Relaxed structures: I4/mmm WSi2(101) on Fddd TiSi2(001)

6 cells of WSi2(101) on 4 of TiSi2(001), with [10-1] along [3-10]; the film is strained by −1.0% and −2.0% in the plane and +0.9% along its normal. The learned potential PET-MAD placed the film on the substrate, for up to three pairs of terminations. DFT then relaxed up to 6 Å on each side of the interface, with the rest of the substrate held and the rest of the film rigid, and the same atoms of each slab alone.

The interface (96 Si, 24 Ti and 24 W atoms), relaxed in r2SCAN+rVV10:
144
Lattice="-0.0416 8.2623 0 -9.513 0 0 0 0 38.4" pbc="T T F"
Si -7.131 1.488 7.642
Si -2.375 1.488 7.642
Si -4.78 2.642 7.644
Si -0.024 2.642 7.644
Ti -7.16 4.13 7.62
Ti -2.403 4.13 7.62
Si -9.531 5.619 7.642
Si -4.774 5.619 7.642
Si -7.18 6.773 7.644
Si -2.423 6.773 7.644
Ti -4.802 8.261 7.62
Ti -0.046 8.261 7.62
Ti -7.136 -0.001 9.723
Ti -2.379 -0.001 9.723
Si -7.179 2.752 9.749
Si -2.422 2.752 9.749
Ti -4.778 4.131 9.723
Ti -0.022 4.131 9.723
Si -4.821 6.883 9.749
Si -0.065 6.883 9.749
Si -9.492 1.376 9.75
Si -4.736 1.376 9.75
Si -7.135 5.507 9.75
Si -2.378 5.507 9.75
Si -8.355 0.661 11.855
Si -3.598 0.661 11.855
Ti -5.957 2.065 11.858
Ti -1.2 2.065 11.858
Si -8.318 3.47 11.855
Si -3.562 3.47 11.855
Si -5.997 4.792 11.855
Si -1.241 4.792 11.855
Ti -8.356 6.197 11.858
Ti -3.599 6.197 11.858
Si -5.961 7.601 11.855
Si -1.204 7.601 11.855
Si -5.95 3.468 13.946
Si -5.962 0.654 14.009
Si -1.239 0.661 13.989
Ti -8.332 2.061 13.96
Ti -3.567 2.059 13.966
Si -1.177 3.463 13.958
Si -8.38 4.801 13.968
Si -3.647 4.813 13.995
Ti -5.973 6.192 13.959
Ti -1.234 6.193 13.97
Si -8.323 7.603 13.974
Si -3.586 7.612 13.983
Si -4.731 2.865 16.01
Ti 0.001 0.017 16.125
Si -7.159 1.367 16.087
Si -2.38 1.389 16.149
Si -0.074 2.74 16.068
Ti -7.173 4.111 16.084
Ti -2.377 4.129 16.082
Si -9.495 5.529 16.063
Si -4.768 5.536 16.143
Si -7.144 6.875 16.089
Si -2.486 6.886 16.095
Ti -4.789 8.216 16.199
Si -5.333 1.675 17.903
Si -7.343 5.559 18.096
Si -2.176 5.551 18.082
Si -9.475 1.441 18.214
Ti -0.03 4.138 18.238
Si -2.38 2.899 18.289
Si -9.526 6.937 18.269
Ti -7.28 8.231 18.311
Ti -2.294 8.242 18.312
Si -7.314 2.984 18.379
Ti -4.815 4.109 18.369
Si -4.739 7.795 18.956
Si -1.546 1.683 20.114
Si -4.551 1.833 20.123
Si -3.21 5.849 20.081
Si -6.164 5.857 20.056
Si -7.785 1.611 20.196
Si -9.441 5.711 20.218
W -9.467 8.165 20.905
W -7.799 4.036 20.964
W -1.543 4.055 21.018
W -6.227 8.214 21.073
W -3.167 8.216 21.077
W -4.67 4.115 21.151
Si -9.43 2.319 21.962
Si -6.21 2.315 22.026
Si -7.817 6.446 21.964
Si -1.555 6.446 21.977
Si -3.088 2.321 22.061
Si -4.686 6.447 22.096
Si -9.435 4.673 22.948
Si -7.842 0.545 22.971
Si -1.47 0.543 22.967
Si -4.656 0.552 23.028
Si -6.279 4.678 23.002
Si -3.074 4.685 23.017
W -7.854 2.912 23.972
W -4.668 2.912 24.033
W -1.48 2.913 23.99
W -9.443 7.042 23.95
W -6.294 7.048 24.012
W -3.089 7.05 24.019
Si -9.417 1.137 24.99
Si -6.255 1.146 24.994
Si -3.066 1.146 24.997
Si -7.859 5.272 24.989
Si -4.684 5.277 24.996
Si -1.501 5.275 24.991
Si -9.427 3.499 25.991
Si -6.256 3.499 25.991
Si -3.085 3.499 25.991
Si -7.863 7.63 25.991
Si -4.692 7.63 25.991
Si -1.521 7.63 25.991
W -7.834 1.731 26.96
W -4.663 1.731 26.96
W -1.492 1.731 26.96
W -9.44 5.862 26.96
W -6.269 5.862 26.96
W -3.099 5.862 26.96
Si -7.845 4.099 27.996
Si -4.674 4.099 27.996
Si -1.503 4.099 27.996
Si -9.452 8.23 27.996
Si -6.281 8.23 27.996
Si -3.11 8.23 27.996
Si -9.421 2.336 28.995
Si -6.25 2.336 28.995
Si -3.079 2.336 28.995
Si -7.856 6.467 28.995
Si -4.685 6.467 28.995
Si -1.514 6.467 28.995
W -7.827 0.577 29.898
W -4.657 0.577 29.898
W -1.486 0.577 29.898
W -9.434 4.708 29.898
W -6.263 4.708 29.898
W -3.092 4.708 29.898
Si -7.842 2.956 30.872
Si -4.671 2.956 30.872
Si -1.5 2.956 30.872
Si -9.448 7.087 30.872
Si -6.278 7.087 30.872
Si -3.107 7.087 30.872

The strained slab of I4/mmm WSi2(101) alone (48 Si and 24 W atoms), relaxed in r2SCAN+rVV10:
72
Lattice="-0.0416 8.2623 0 -9.513 0 0 0 0 24" pbc="T T F"
Si -7.813 1.624 6.594
Si -4.642 1.624 6.594
Si -1.471 1.624 6.594
Si -9.42 5.755 6.594
Si -6.248 5.755 6.594
Si -3.078 5.755 6.594
W -7.827 4.019 7.586
W -4.656 4.019 7.587
W -1.485 4.019 7.587
W -9.433 8.15 7.586
W -6.262 8.15 7.587
W -3.091 8.15 7.587
Si -9.405 2.273 8.457
Si -6.234 2.273 8.457
Si -3.063 2.273 8.457
Si -7.84 6.405 8.457
Si -4.669 6.405 8.457
Si -1.498 6.405 8.457
Si -7.809 0.512 9.481
Si -4.638 0.512 9.481
Si -1.467 0.512 9.481
Si -9.415 4.644 9.481
Si -6.244 4.644 9.481
Si -3.073 4.643 9.481
W -7.822 2.869 10.518
W -4.651 2.869 10.518
W -1.48 2.869 10.518
W -9.429 7 10.518
W -6.258 7 10.518
W -3.087 7 10.518
Si -9.4 1.097 11.489
Si -6.229 1.097 11.489
Si -3.058 1.097 11.489
Si -7.835 5.228 11.489
Si -4.664 5.228 11.489
Si -1.493 5.228 11.489
Si -9.41 3.454 12.499
Si -6.239 3.454 12.499
Si -3.068 3.454 12.499
Si -7.845 7.585 12.499
Si -4.674 7.585 12.499
Si -1.503 7.585 12.499
W -7.817 1.686 13.468
W -4.646 1.686 13.468
W -1.475 1.686 13.468
W -9.423 5.818 13.468
W -6.252 5.818 13.468
W -3.081 5.818 13.468
Si -7.828 4.054 14.503
Si -4.657 4.054 14.503
Si -1.486 4.054 14.503
Si -9.434 8.186 14.503
Si -6.263 8.186 14.503
Si -3.092 8.186 14.503
Si -9.404 2.291 15.502
Si -6.233 2.291 15.502
Si -3.062 2.291 15.502
Si -7.839 6.422 15.502
Si -4.668 6.422 15.502
Si -1.497 6.422 15.502
W -7.81 0.532 16.406
W -4.639 0.532 16.406
W -1.468 0.532 16.406
W -9.416 4.663 16.406
W -6.246 4.663 16.406
W -3.075 4.663 16.406
Si -7.825 2.911 17.38
Si -4.654 2.911 17.38
Si -1.483 2.911 17.38
Si -9.431 7.043 17.38
Si -6.26 7.043 17.38
Si -3.089 7.043 17.38
